Relaxed structures from a DFT study of the hcp Ru(0001) / 7.2 O atoms per nm² / CsCl-type RuAl(110) junction

They can include metastable forms and reference structures, such as a clean host or a free molecule. Learned potentials proposed many of the starting structures, and made any amorphous part.

The stack (Al39O7Ru114), relaxed in r2SCAN under constraints:
160
Lattice="7.231 0 0 2.4955 13.5281 0 0 0 33" pbc="T T F"
Ru 4.129 0.6 6.5
Ru 6.705 1.501 6.5
Ru 2.051 2.403 6.5
Ru 4.628 3.305 6.5
Ru 7.204 4.207 6.5
Ru 2.55 5.109 6.5
Ru 5.127 6.011 6.5
Ru 7.704 6.913 6.5
Ru 3.049 7.815 6.5
Ru 5.626 8.716 6.5
Ru 8.203 9.618 6.5
Ru 3.548 10.52 6.5
Ru 6.125 11.422 6.5
Ru 8.702 12.324 6.5
Ru 4.048 13.226 6.5
Ru 7.23 0.002 8.614
Ru 2.576 0.903 8.614
Ru 5.153 1.805 8.614
Ru 7.73 2.707 8.614
Ru 3.075 3.609 8.614
Ru 5.652 4.511 8.614
Ru 8.229 5.413 8.614
Ru 3.574 6.315 8.614
Ru 6.151 7.217 8.614
Ru 8.728 8.118 8.614
Ru 4.073 9.02 8.614
Ru 6.65 9.922 8.614
Ru 9.227 10.824 8.614
Ru 4.573 11.726 8.614
Ru 7.149 12.628 8.614
Ru 4.135 0.617 10.733
Ru 6.707 1.523 10.715
Ru 2.056 2.428 10.73
Ru 4.627 3.321 10.731
Ru 7.202 4.23 10.747
Ru 2.547 5.115 10.73
Ru 5.124 6.016 10.741
Ru 7.694 6.905 10.738
Ru 3.044 7.799 10.733
Ru 5.617 8.7 10.727
Ru 8.198 9.602 10.723
Ru 3.546 10.504 10.725
Ru 6.13 11.411 10.722
Ru 8.709 12.313 10.722
Ru 4.056 13.226 10.716
Ru 7.232 0.026 12.777
Ru 2.577 0.923 12.812
Ru 5.185 1.843 12.844
Ru 7.727 2.729 12.832
Ru 4.06 8.983 12.848
Ru 6.64 9.892 12.837
Ru 1.994 10.804 12.833
Ru 4.569 11.719 12.804
Ru 7.159 12.625 12.799
Ru 3.085 3.634 12.88
Ru 5.667 4.532 12.875
Ru 8.214 5.42 12.913
Ru 3.577 6.33 12.894
Ru 6.135 7.191 12.91
Ru 1.5 8.085 12.85
Ru 4.184 0.598 14.845
Ru 6.13 11.418 14.841
Ru 8.73 12.343 14.831
Ru 4.041 13.236 14.827
Ru 6.778 1.502 14.924
Ru 2.039 2.439 14.926
Ru 4.666 3.332 14.943
Ru 8.195 9.592 14.911
Ru 3.549 10.498 14.913
Ru 2.562 5.117 14.979
Ru 7.692 6.938 15.024
Ru 5.574 8.723 14.969
Ru 7.211 4.194 15.095
Ru 5.113 6.002 15.084
Ru 3.023 7.812 15.09
Al 2.573 0.983 16.884
Al 4.433 11.814 16.923
Al 7.256 12.748 16.916
Al 6.645 9.811 17.024
Al 5.516 1.908 17.123
Ru 8.166 5.477 17.114
Al 2.017 10.644 17.069
Al 3.185 3.747 17.169
Ru 5.769 4.62 17.244
Ru 3.58 6.349 17.228
Ru 6.105 7.162 17.193
Ru 8.698 8.072 17.218
Ru 3.956 8.85 17.226
Ru 0.625 2.899 17.25
O 7.633 11.212 17.739
O 5.598 12.985 17.717
O 3.794 2.086 17.751
O 5.169 10.462 17.887
O 2.963 11.936 17.957
O 5.616 0.321 18.056
O 1.482 1.28 18.281
Ru 2.268 4.579 19.383
Ru 7.159 6.193 19.41
Al 2.392 7.046 19.525
Ru 4.842 7.83 19.457
Ru 2.446 9.511 19.526
Ru 7.131 1.187 19.575
Ru 4.742 2.898 19.566
Al 7.124 3.721 19.621
Al 4.71 5.357 19.561
Al 7.3 8.63 19.576
Al 4.822 0.288 19.736
Al 2.359 2.11 19.68
Al 4.853 10.344 19.686
Al 2.486 12.118 19.693
Ru 4.987 12.934 19.745
Ru 7.332 11.182 19.822
Al 1.137 0.334 21.746
Ru 3.558 1.146 21.723
Al 5.968 2.022 21.732
Ru 1.161 2.849 21.695
Al 3.573 3.698 21.704
Ru 5.985 4.551 21.689
Al 1.186 5.354 21.7
Ru 3.591 6.222 21.672
Al 6.026 7.047 21.726
Ru 8.444 7.864 21.689
Al 3.645 8.737 21.718
Ru 6.087 9.57 21.695
Ru 3.686 11.293 21.706
Ru 8.493 12.976 21.734
Al 8.545 10.395 21.799
Al 6.076 12.128 21.821
Al 4.785 0.293 23.843
Ru 7.201 1.139 23.843
Al 2.386 1.984 23.843
Ru 4.801 2.83 23.843
Al 7.217 3.675 23.843
Ru 2.402 4.521 23.843
Al 4.817 5.366 23.843
Ru 7.233 6.212 23.843
Al 2.418 7.057 23.843
Ru 4.833 7.903 23.843
Al 7.249 8.748 23.843
Ru 2.434 9.594 23.843
Al 4.849 10.439 23.843
Ru 7.265 11.285 23.843
Al 2.45 12.13 23.843
Ru 4.865 12.976 23.843
Al 1.17 0.293 25.975
Ru 3.586 1.139 25.975
Al 6.001 1.984 25.975
Ru 1.186 2.83 25.975
Al 3.602 3.675 25.975
Ru 6.017 4.521 25.975
Al 1.202 5.366 25.975
Ru 3.618 6.212 25.975
Al 6.033 7.057 25.975
Ru 8.449 7.903 25.975
Al 3.634 8.748 25.975
Ru 6.049 9.594 25.975
Al 8.465 10.439 25.975
Ru 3.65 11.285 25.975
Al 6.065 12.13 25.975
Ru 8.481 12.976 25.975

The stack (Al39O7Ru114), relaxed in r2SCAN under constraints:
160
Lattice="7.231 0 0 2.4955 13.5281 0 0 0 33" pbc="T T F"
Ru 4.129 0.6 6.5
Ru 6.705 1.501 6.5
Ru 2.051 2.403 6.5
Ru 4.628 3.305 6.5
Ru 7.204 4.207 6.5
Ru 2.55 5.109 6.5
Ru 5.127 6.011 6.5
Ru 7.704 6.913 6.5
Ru 3.049 7.815 6.5
Ru 5.626 8.716 6.5
Ru 8.203 9.618 6.5
Ru 3.548 10.52 6.5
Ru 6.125 11.422 6.5
Ru 8.702 12.324 6.5
Ru 4.048 13.226 6.5
Ru 7.23 0.002 8.614
Ru 2.576 0.903 8.614
Ru 5.153 1.805 8.614
Ru 7.73 2.707 8.614
Ru 3.075 3.609 8.614
Ru 5.652 4.511 8.614
Ru 8.229 5.413 8.614
Ru 3.574 6.315 8.614
Ru 6.151 7.217 8.614
Ru 8.728 8.118 8.614
Ru 4.073 9.02 8.614
Ru 6.65 9.922 8.614
Ru 9.227 10.824 8.614
Ru 4.573 11.726 8.614
Ru 7.149 12.628 8.614
Ru 4.133 0.614 10.735
Ru 6.705 1.522 10.713
Ru 2.055 2.427 10.729
Ru 4.626 3.321 10.733
Ru 7.2 4.23 10.741
Ru 2.547 5.114 10.727
Ru 5.126 6.015 10.74
Ru 7.694 6.904 10.736
Ru 3.045 7.8 10.731
Ru 5.618 8.7 10.727
Ru 8.199 9.602 10.724
Ru 3.548 10.502 10.727
Ru 6.132 11.41 10.722
Ru 8.706 12.314 10.723
Ru 4.053 13.226 10.716
Ru 7.223 0.023 12.779
Ru 2.574 0.919 12.812
Ru 5.178 1.84 12.85
Ru 7.723 2.731 12.828
Ru 1.504 8.082 12.847
Ru 4.064 8.978 12.85
Ru 6.639 9.894 12.839
Ru 1.994 10.806 12.839
Ru 4.572 11.717 12.805
Ru 7.156 12.623 12.809
Ru 3.082 3.633 12.874
Ru 5.663 4.533 12.872
Ru 8.216 5.421 12.906
Ru 3.582 6.331 12.886
Ru 6.142 7.188 12.91
Ru 8.731 12.344 14.843
Ru 4.027 13.201 14.822
Ru 4.174 0.608 14.878
Ru 6.764 1.512 14.906
Ru 2.033 2.43 14.911
Ru 8.196 9.58 14.906
Ru 3.56 10.491 14.919
Ru 6.125 11.42 14.854
Ru 4.644 3.325 14.966
Ru 2.56 5.119 14.976
Ru 7.705 6.93 15.035
Ru 5.582 8.712 14.97
Ru 7.206 4.206 15.068
Ru 5.122 5.999 15.085
Ru 3.029 7.808 15.093
Al 2.555 0.939 16.872
Al 6.677 9.789 17.027
Al 1.997 10.603 17.027
Al 4.43 11.776 16.964
Al 7.21 12.748 16.95
Al 5.334 1.917 17.084
Al 3.113 3.726 17.138
Ru 8.195 5.429 17.114
Ru 0.523 2.825 17.167
Ru 5.758 4.589 17.227
Ru 3.604 6.334 17.23
Ru 6.144 7.132 17.197
Ru 1.489 8.06 17.24
Ru 4.003 8.818 17.224
O 0.996 0.983 17.706
O 7.651 11.214 17.741
O 5.548 12.972 17.773
O 5.213 10.429 17.888
O 5.56 0.379 18.032
O 3.548 2.073 17.971
O 2.974 11.73 18.035
Ru 2.44 4.647 19.417
Ru 7.311 6.25 19.405
Ru 0.243 1.225 19.493
Al 2.54 7.128 19.541
Ru 4.986 7.885 19.459
Ru 2.605 9.612 19.521
Ru 4.965 2.967 19.56
Al 7.331 3.76 19.595
Al 4.875 5.424 19.573
Al 7.46 8.694 19.6
Al 2.585 2.133 19.691
Al 5.048 10.405 19.709
Al 2.671 12.215 19.731
Al 5.05 0.349 19.769
Ru 7.493 11.248 19.836
Ru 5.164 13.018 19.848
Ru 3.759 1.205 21.733
Al 6.163 2.079 21.74
Ru 1.349 2.912 21.711
Al 3.757 3.755 21.712
Ru 6.177 4.602 21.681
Al 1.364 5.419 21.713
Ru 3.774 6.276 21.689
Al 6.205 7.095 21.738
Ru 8.627 7.929 21.694
Al 3.816 8.796 21.723
Ru 6.259 9.612 21.72
Ru 3.87 11.354 21.72
Al 1.315 0.407 21.776
Al 8.72 10.456 21.81
Ru 8.689 13.04 21.758
Al 6.286 12.164 21.861
Al 4.973 0.35 23.857
Ru 7.389 1.196 23.857
Al 2.574 2.041 23.857
Ru 4.989 2.887 23.857
Al 7.405 3.732 23.857
Ru 2.59 4.578 23.857
Al 5.005 5.423 23.857
Ru 7.421 6.269 23.857
Al 2.606 7.114 23.857
Ru 5.021 7.96 23.857
Al 7.437 8.805 23.857
Ru 2.622 9.651 23.857
Al 5.037 10.496 23.857
Ru 7.453 11.342 23.857
Al 2.638 12.187 23.857
Ru 5.053 13.033 23.857
Al 1.358 0.35 25.988
Ru 3.774 1.196 25.988
Al 6.189 2.041 25.988
Ru 1.374 2.887 25.988
Al 3.789 3.732 25.988
Ru 6.205 4.578 25.988
Al 1.39 5.423 25.988
Ru 3.805 6.269 25.988
Al 6.221 7.114 25.988
Ru 8.637 7.96 25.988
Al 3.821 8.805 25.988
Ru 6.237 9.651 25.988
Al 8.653 10.496 25.988
Ru 3.837 11.342 25.988
Al 6.253 12.187 25.988
Ru 8.669 13.033 25.988

The stack (Al39O7Ru114), relaxed in r2SCAN under constraints:
160
Lattice="7.231 0 0 2.4955 13.5281 0 0 0 33" pbc="T T F"
Ru 4.129 0.6 6.5
Ru 6.705 1.501 6.5
Ru 2.051 2.403 6.5
Ru 4.628 3.305 6.5
Ru 7.204 4.207 6.5
Ru 2.55 5.109 6.5
Ru 5.127 6.011 6.5
Ru 7.704 6.913 6.5
Ru 3.049 7.815 6.5
Ru 5.626 8.716 6.5
Ru 8.203 9.618 6.5
Ru 3.548 10.52 6.5
Ru 6.125 11.422 6.5
Ru 8.702 12.324 6.5
Ru 4.048 13.226 6.5
Ru 7.23 0.002 8.614
Ru 2.576 0.903 8.614
Ru 5.153 1.805 8.614
Ru 7.73 2.707 8.614
Ru 3.075 3.609 8.614
Ru 5.652 4.511 8.614
Ru 8.229 5.413 8.614
Ru 3.574 6.315 8.614
Ru 6.151 7.217 8.614
Ru 8.728 8.118 8.614
Ru 4.073 9.02 8.614
Ru 6.65 9.922 8.614
Ru 9.227 10.824 8.614
Ru 4.573 11.726 8.614
Ru 7.149 12.628 8.614
Ru 4.129 0.616 10.722
Ru 6.707 1.52 10.713
Ru 2.054 2.428 10.728
Ru 4.625 3.326 10.726
Ru 7.204 4.233 10.746
Ru 2.551 5.115 10.731
Ru 5.127 6.015 10.743
Ru 7.696 6.905 10.739
Ru 3.046 7.799 10.738
Ru 5.619 8.699 10.727
Ru 8.198 9.601 10.723
Ru 3.546 10.502 10.723
Ru 6.123 11.406 10.724
Ru 8.709 12.312 10.73
Ru 4.047 13.225 10.721
Ru 7.218 0.033 12.806
Ru 2.578 0.929 12.804
Ru 5.163 1.842 12.814
Ru 7.727 2.734 12.823
Ru 6.647 9.883 12.841
Ru 1.997 10.786 12.829
Ru 4.557 11.705 12.803
Ru 7.139 12.633 12.782
Ru 3.092 3.633 12.889
Ru 5.657 4.526 12.884
Ru 8.226 5.425 12.909
Ru 3.585 6.331 12.892
Ru 6.152 7.185 12.913
Ru 1.505 8.086 12.856
Ru 4.071 8.979 12.854
Ru 4.137 0.609 14.825
Ru 6.126 11.424 14.841
Ru 8.686 12.331 14.839
Ru 4.044 13.224 14.834
Ru 6.716 1.581 14.896
Ru 2.046 2.428 14.929
Ru 8.213 9.582 14.924
Ru 3.547 10.467 14.916
Ru 4.666 3.294 14.961
Ru 2.576 5.117 14.988
Ru 7.721 6.931 15.044
Ru 5.59 8.696 14.978
Ru 7.214 4.208 15.066
Ru 5.132 6.005 15.078
Ru 3.042 7.811 15.115
Al 7.099 0.019 16.89
Al 2.649 0.99 16.923
Al 4.543 11.753 16.89
Al 7.138 12.661 16.915
Al 6.682 9.751 17.03
Al 3.174 3.677 17.145
Ru 1.018 5.415 17.116
Al 2.044 10.563 17.134
Ru 7.695 2.868 17.183
Ru 5.779 4.559 17.209
Ru 3.629 6.315 17.229
Ru 6.185 7.085 17.213
Ru 1.512 8.027 17.276
Ru 4.014 8.821 17.26
O 1.03 1.039 17.781
O 7.655 11.148 17.761
O 2.981 12.028 17.839
O 5.57 12.983 17.794
O 5.65 0.22 17.918
O 5.223 10.438 17.902
O 3.508 2.108 18.043
Ru 5.169 2.97 19.445
Ru 7.427 6.274 19.427
Ru 2.583 4.661 19.458
Ru 5.086 7.892 19.473
Al 7.489 3.793 19.64
Al 5.011 5.429 19.605
Al 2.643 7.108 19.568
Al 7.552 8.714 19.638
Ru 2.702 9.563 19.577
Al 5.236 0.4 19.661
Ru 0.447 1.249 19.716
Al 2.79 2.136 19.739
Al 5.151 10.408 19.722
Al 2.838 12.153 19.703
Ru 7.625 11.272 19.856
Ru 5.309 13.008 19.886
Ru 3.929 1.195 21.743
Al 3.926 3.751 21.704
Ru 6.319 4.608 21.702
Al 1.5 5.418 21.738
Ru 3.902 6.28 21.717
Ru 1.516 7.925 21.738
Ru 6.384 9.621 21.747
Ru 4.007 11.345 21.746
Ru 8.841 13.052 21.728
Al 6.299 2.101 21.77
Ru 1.514 2.913 21.757
Al 6.328 7.103 21.758
Al 3.95 8.791 21.76
Al 8.852 10.459 21.842
Al 1.494 0.386 21.852
Al 6.434 12.166 21.898
Al 5.113 0.349 23.882
Ru 0.298 1.194 23.882
Al 2.713 2.04 23.882
Ru 5.129 2.885 23.882
Al 7.545 3.731 23.882
Ru 2.729 4.576 23.882
Al 5.145 5.422 23.882
Ru 7.561 6.267 23.882
Al 2.745 7.113 23.882
Ru 5.161 7.958 23.882
Al 7.577 8.804 23.882
Ru 2.761 9.649 23.882
Al 5.177 10.495 23.882
Ru 7.593 11.34 23.882
Al 2.777 12.186 23.882
Ru 5.193 13.031 23.882
Al 1.498 0.349 26.014
Ru 3.913 1.194 26.014
Al 6.329 2.04 26.014
Ru 1.514 2.885 26.014
Al 3.929 3.731 26.014
Ru 6.345 4.576 26.014
Al 1.53 5.422 26.014
Ru 3.945 6.267 26.014
Al 6.361 7.113 26.014
Ru 1.546 7.958 26.014
Al 3.961 8.804 26.014
Ru 6.377 9.649 26.014
Al 8.793 10.495 26.014
Ru 3.977 11.34 26.014
Al 6.393 12.186 26.014
Ru 8.809 13.031 26.014

The stack (Al39O7Ru114), relaxed in r2SCAN under constraints:
160
Lattice="7.231 0 0 2.4955 13.5281 0 0 0 33" pbc="T T F"
Ru 4.129 0.6 6.5
Ru 6.705 1.501 6.5
Ru 2.051 2.403 6.5
Ru 4.628 3.305 6.5
Ru 7.204 4.207 6.5
Ru 2.55 5.109 6.5
Ru 5.127 6.011 6.5
Ru 7.704 6.913 6.5
Ru 3.049 7.815 6.5
Ru 5.626 8.716 6.5
Ru 8.203 9.618 6.5
Ru 3.548 10.52 6.5
Ru 6.125 11.422 6.5
Ru 8.702 12.324 6.5
Ru 4.048 13.226 6.5
Ru 7.23 0.002 8.614
Ru 2.576 0.903 8.614
Ru 5.153 1.805 8.614
Ru 7.73 2.707 8.614
Ru 3.075 3.609 8.614
Ru 5.652 4.511 8.614
Ru 8.229 5.413 8.614
Ru 3.574 6.315 8.614
Ru 6.151 7.217 8.614
Ru 8.728 8.118 8.614
Ru 4.073 9.02 8.614
Ru 6.65 9.922 8.614
Ru 9.227 10.824 8.614
Ru 4.573 11.726 8.614
Ru 7.149 12.628 8.614
Ru 4.135 0.616 10.733
Ru 6.703 1.527 10.718
Ru 2.051 2.43 10.727
Ru 4.627 3.318 10.74
Ru 7.202 4.224 10.744
Ru 2.548 5.112 10.731
Ru 5.124 6.012 10.739
Ru 7.693 6.903 10.735
Ru 3.045 7.796 10.731
Ru 5.617 8.699 10.726
Ru 8.197 9.604 10.721
Ru 3.54 10.503 10.719
Ru 6.133 11.414 10.721
Ru 8.7 12.315 10.723
Ru 4.058 13.223 10.714
Ru 7.218 0.026 12.773
Ru 2.587 0.938 12.8
Ru 0.506 2.738 12.85
Ru 1.505 8.081 12.84
Ru 4.055 8.982 12.836
Ru 6.634 9.902 12.832
Ru 9.223 10.804 12.844
Ru 4.574 11.688 12.791
Ru 7.152 12.633 12.835
Ru 5.172 1.827 12.862
Ru 3.077 3.625 12.889
Ru 5.666 4.528 12.873
Ru 8.215 5.415 12.907
Ru 3.579 6.327 12.888
Ru 6.139 7.188 12.903
Ru 4.029 13.229 14.738
Ru 8.711 12.357 14.846
Ru 4.137 0.62 14.881
Ru 6.746 1.514 14.917
Ru 8.18 9.574 14.898
Ru 3.551 10.477 14.931
Ru 6.096 11.429 14.858
Ru 2.045 2.423 14.967
Ru 4.649 3.32 14.969
Ru 2.565 5.113 14.979
Ru 7.705 6.931 15.021
Ru 5.572 8.711 14.963
Ru 7.206 4.199 15.065
Ru 5.126 5.999 15.071
Ru 3.025 7.806 15.087
O 3.425 13.328 16.649
Al 7.173 12.749 16.946
Al 6.649 9.786 17.016
Al 1.957 10.52 17.026
Al 4.338 11.79 17.034
Al 5.401 1.916 17.112
Al 3.143 3.693 17.142
Ru 8.2 5.434 17.102
Al 2.225 0.97 17.157
Ru 5.761 4.6 17.224
Ru 3.61 6.318 17.219
Ru 6.141 7.139 17.187
Ru 1.481 8.029 17.233
Ru 4.015 8.801 17.206
Ru 0.603 2.878 17.274
O 7.633 11.21 17.719
O 5.567 12.992 17.755
O 3.659 2.051 17.926
O 5.205 10.437 17.889
O 5.63 0.335 17.99
O 2.935 11.458 18.203
Ru 0.287 1.255 19.416
Ru 2.441 4.661 19.392
Ru 7.314 6.269 19.393
Ru 4.954 2.983 19.525
Al 2.545 7.142 19.531
Ru 4.991 7.9 19.451
Ru 2.614 9.636 19.512
Al 2.566 2.169 19.634
Al 7.328 3.783 19.631
Al 4.881 5.439 19.57
Al 7.47 8.718 19.598
Al 5.084 0.386 19.73
Al 5.049 10.439 19.711
Ru 7.471 11.28 19.82
Al 2.681 12.272 19.766
Ru 5.152 13.071 19.809
Ru 3.755 1.208 21.705
Al 6.184 2.07 21.673
Ru 1.362 2.918 21.69
Al 3.761 3.756 21.695
Ru 6.171 4.603 21.679
Al 1.362 5.425 21.697
Ru 3.772 6.277 21.676
Al 6.203 7.1 21.723
Ru 8.626 7.933 21.678
Al 3.806 8.801 21.708
Ru 6.25 9.617 21.709
Ru 3.862 11.363 21.719
Al 1.301 0.418 21.77
Al 8.709 10.453 21.783
Al 6.26 12.172 21.844
Ru 8.659 13.029 21.751
Al 4.966 0.354 23.84
Ru 7.382 1.2 23.84
Al 2.566 2.045 23.84
Ru 4.982 2.891 23.84
Al 7.398 3.736 23.84
Ru 2.582 4.582 23.84
Al 4.998 5.427 23.84
Ru 7.414 6.273 23.84
Al 2.598 7.118 23.84
Ru 5.014 7.964 23.84
Al 7.43 8.809 23.84
Ru 2.614 9.655 23.84
Al 5.03 10.5 23.84
Ru 7.446 11.346 23.84
Al 2.63 12.191 23.84
Ru 5.046 13.037 23.84
Al 1.351 0.354 25.971
Ru 3.766 1.2 25.971
Al 6.182 2.045 25.971
Ru 1.367 2.891 25.971
Al 3.782 3.736 25.971
Ru 6.198 4.582 25.971
Al 1.383 5.427 25.971
Ru 3.798 6.273 25.971
Al 6.214 7.118 25.971
Ru 8.63 7.964 25.971
Al 3.814 8.809 25.971
Ru 6.23 9.655 25.971
Al 8.645 10.5 25.971
Ru 3.83 11.346 25.971
Al 6.246 12.191 25.971
Ru 8.661 13.037 25.971

The stack (Al39O7Ru114), relaxed in r2SCAN under constraints:
160
Lattice="7.231 0 0 2.4955 13.5281 0 0 0 33" pbc="T T F"
Ru 4.129 0.6 6.5
Ru 6.705 1.501 6.5
Ru 2.051 2.403 6.5
Ru 4.628 3.305 6.5
Ru 7.204 4.207 6.5
Ru 2.55 5.109 6.5
Ru 5.127 6.011 6.5
Ru 7.704 6.913 6.5
Ru 3.049 7.815 6.5
Ru 5.626 8.716 6.5
Ru 8.203 9.618 6.5
Ru 3.548 10.52 6.5
Ru 6.125 11.422 6.5
Ru 8.702 12.324 6.5
Ru 4.048 13.226 6.5
Ru 7.23 0.002 8.614
Ru 2.576 0.903 8.614
Ru 5.153 1.805 8.614
Ru 7.73 2.707 8.614
Ru 3.075 3.609 8.614
Ru 5.652 4.511 8.614
Ru 8.229 5.413 8.614
Ru 3.574 6.315 8.614
Ru 6.151 7.217 8.614
Ru 8.728 8.118 8.614
Ru 4.073 9.02 8.614
Ru 6.65 9.922 8.614
Ru 9.227 10.824 8.614
Ru 4.573 11.726 8.614
Ru 7.149 12.628 8.614
Ru 4.129 0.621 10.72
Ru 6.704 1.527 10.715
Ru 2.056 2.428 10.715
Ru 4.631 3.314 10.744
Ru 2.548 5.111 10.73
Ru 5.127 6.011 10.737
Ru 7.697 6.903 10.735
Ru 3.046 7.797 10.729
Ru 5.62 8.7 10.723
Ru 8.198 9.606 10.725
Ru 3.548 10.503 10.707
Ru 6.129 11.416 10.728
Ru 8.702 12.316 10.717
Ru 4.055 13.226 10.71
Ru 7.204 4.222 10.75
Ru 7.226 0.021 12.752
Ru 2.566 0.925 12.804
Ru 1.505 8.082 12.839
Ru 4.065 8.971 12.829
Ru 6.635 9.895 12.83
Ru 9.222 10.807 12.835
Ru 4.563 11.717 12.808
Ru 7.151 12.643 12.807
Ru 5.187 1.828 12.877
Ru 7.728 2.727 12.859
Ru 3.086 3.631 12.886
Ru 5.668 4.53 12.872
Ru 8.218 5.417 12.91
Ru 3.582 6.33 12.885
Ru 6.142 7.188 12.904
Ru 6.124 11.436 14.845
Ru 4.101 0.628 14.875
Ru 8.194 9.588 14.896
Ru 3.555 10.456 14.905
Ru 8.688 12.303 14.868
Ru 4.081 13.206 14.85
Ru 6.749 1.555 14.996
Ru 2.071 2.449 14.955
Ru 4.662 3.319 14.97
Ru 2.568 5.126 14.974
Ru 7.71 6.937 15.022
Ru 5.58 8.712 14.961
Ru 7.21 4.203 15.07
Ru 5.127 6.005 15.075
Ru 3.032 7.81 15.089
O 2.536 13.471 16.064
Al 4.426 11.72 16.936
Al 7.101 12.767 16.94
Al 6.67 9.798 17.006
Al 1.965 10.599 17.025
Al 2.373 1.072 17.051
Al 3.166 3.757 17.149
Ru 8.205 5.464 17.107
Al 5.421 1.957 17.153
Ru 5.781 4.619 17.236
Ru 3.618 6.348 17.223
Ru 6.145 7.156 17.179
Ru 8.717 8.069 17.23
Ru 3.999 8.831 17.211
Ru 0.641 2.878 17.265
O 7.618 11.247 17.72
O 5.418 13.03 17.733
O 3.666 2.101 17.941
O 5.222 10.435 17.897
O 5.537 0.352 17.99
O 2.968 11.712 18.02
Ru 0.269 1.276 19.396
Ru 2.435 4.69 19.395
Ru 7.309 6.291 19.392
Ru 4.985 7.926 19.445
Ru 4.941 3.012 19.542
Al 2.541 7.17 19.526
Ru 2.599 9.659 19.493
Al 2.54 2.2 19.621
Al 7.317 3.804 19.613
Al 4.874 5.467 19.565
Al 7.457 8.737 19.589
Al 5.053 0.401 19.734
Al 5.037 10.468 19.709
Al 2.658 12.279 19.695
Ru 7.472 11.298 19.811
Ru 5.114 13.102 19.808
Ru 3.737 1.237 21.694
Al 6.169 2.092 21.668
Ru 1.347 2.947 21.681
Al 3.747 3.786 21.693
Ru 6.161 4.63 21.672
Al 1.35 5.454 21.689
Ru 3.76 6.31 21.667
Al 6.193 7.13 21.716
Ru 8.615 7.963 21.671
Al 3.801 8.834 21.698
Ru 6.243 9.649 21.699
Ru 3.846 11.398 21.695
Ru 8.655 13.051 21.733
Al 1.28 0.448 21.758
Al 8.702 10.482 21.779
Al 6.252 12.203 21.83
Al 4.955 0.384 23.829
Ru 7.371 1.23 23.829
Al 2.556 2.075 23.829
Ru 4.971 2.921 23.829
Al 7.387 3.766 23.829
Ru 2.572 4.612 23.829
Al 4.987 5.457 23.829
Ru 7.403 6.303 23.829
Al 2.588 7.148 23.829
Ru 5.003 7.994 23.829
Al 7.419 8.839 23.829
Ru 2.604 9.685 23.829
Al 5.019 10.53 23.829
Ru 7.435 11.376 23.829
Al 2.62 12.221 23.829
Ru 5.035 13.067 23.829
Al 1.34 0.384 25.961
Ru 3.756 1.23 25.961
Al 6.171 2.075 25.961
Ru 1.356 2.921 25.961
Al 3.772 3.766 25.961
Ru 6.187 4.612 25.961
Al 1.372 5.457 25.961
Ru 3.788 6.303 25.961
Al 6.203 7.148 25.961
Ru 8.619 7.994 25.961
Al 3.804 8.839 25.961
Ru 6.219 9.685 25.961
Al 8.635 10.53 25.961
Ru 3.82 11.376 25.961
Al 6.235 12.221 25.961
Ru 8.651 13.067 25.961
